Relaxed crystal structures

RbNa2AgO2 (Pnnm), relaxed in r2SCAN:
{"group": "Pnnm", "cell": {"a": 5.643, "b": 10.034, "c": 3.995}, "sites": [["Rb", "2a", 0, 0, 0], ["Na", "4g", 0.4296, 0.2292, 0], ["Ag", "2c", 0, 0.5, 0], ["O", "4g", 0.2274, 0.6559, 0]]}

KNa2CuO2 (I4mm), relaxed in r2SCAN:
{"group": "I4mm", "cell": {"a": 4.354, "c": 10.606}, "sites": [["K", "2a", 0, 0, 0.43], ["Na", "4b", 0, 0.5, 0.2267], ["Cu", "2a", 0, 0, 0.0014], ["O", "2a", 0, 0, 0.1694], ["O", "2a", 0, 0, 0.8325]]}

Na2TlAuO2 (Pnnm), relaxed in r2SCAN:
{"group": "Pnnm", "cell": {"a": 4.445, "b": 11.157, "c": 4.19}, "sites": [["Tl", "2a", 0, 0, 0], ["Na", "4g", 0.3467, 0.2565, 0], ["Au", "2c", 0, 0.5, 0], ["O", "4g", 0.1697, 0.6678, 0]]}

RbNa2CuO2 (Pnnm), relaxed in r2SCAN:
{"group": "Pnnm", "cell": {"a": 5.49, "b": 9.51, "c": 4.081}, "sites": [["Rb", "2a", 0, 0, 0], ["Na", "4g", 0.457, 0.2238, 0], ["Cu", "2c", 0, 0.5, 0], ["O", "4g", 0.1949, 0.651, 0]]}

RbKNa2O2 (Pmma), relaxed in r2SCAN:
{"group": "Pmma", "cell": {"a": 5.685, "b": 5.681, "c": 6.322}, "sites": [["K", "2e", 0.25, 0, 0.638], ["Rb", "2f", 0.25, 0.5, 0.3614], ["Na", "4g", 0, 0.2491, 0], ["O", "2e", 0.25, 0, 0.2055], ["O", "2f", 0.25, 0.5, 0.8054]]}

CsNa2CuO2 (Pnnm), relaxed in r2SCAN:
{"group": "Pnnm", "cell": {"a": 5.666, "b": 9.601, "c": 4.155}, "sites": [["Cs", "2a", 0, 0, 0], ["Na", "4g", 0.4891, 0.2192, 0], ["Cu", "2c", 0, 0.5, 0], ["O", "4g", 0.1653, 0.6594, 0]]}
